Relaxed crystal structures

Hf2IrPd3 (P4mm), relaxed in r2SCAN:
{"group": "P4mm", "cell": {"a": 3.366, "c": 8.877}, "sites": [["Hf", "1a", 0, 0, 0], ["Hf", "1b", 0.5, 0.5, 0.4906], ["Pd", "1a", 0, 0, 0.3379], ["Pd", "1a", 0, 0, 0.6524], ["Pd", "1b", 0.5, 0.5, 0.8246], ["Ir", "1b", 0.5, 0.5, 0.1504]]}

Hf2Pd3Au (P4mm), no spin, relaxed in r2SCAN:
{"group": "P4mm", "cell": {"a": 3.45, "c": 8.66}, "sites": [["Hf", "1a", 0, 0, 0], ["Hf", "1b", 0.5, 0.5, 0.512], ["Pd", "1a", 0, 0, 0.3473], ["Pd", "1a", 0, 0, 0.6706], ["Pd", "1b", 0.5, 0.5, 0.8467], ["Au", "1b", 0.5, 0.5, 0.1731]]}

Hf2RhAu3 (P4mm), relaxed in r2SCAN:
{"group": "P4mm", "cell": {"a": 3.504, "c": 8.684}, "sites": [["Hf", "1a", 0, 0, 0], ["Hf", "1b", 0.5, 0.5, 0.4803], ["Rh", "1a", 0, 0, 0.331], ["Au", "1a", 0, 0, 0.6572], ["Au", "1b", 0.5, 0.5, 0.1583], ["Au", "1b", 0.5, 0.5, 0.8291]]}

Hf2PdAu3 (P4mm), relaxed in r2SCAN:
{"group": "P4mm", "cell": {"a": 3.523, "c": 8.665}, "sites": [["Hf", "1a", 0, 0, 0], ["Hf", "1b", 0.5, 0.5, 0.4899], ["Pd", "1a", 0, 0, 0.3315], ["Au", "1a", 0, 0, 0.6591], ["Au", "1b", 0.5, 0.5, 0.1642], ["Au", "1b", 0.5, 0.5, 0.8303]]}
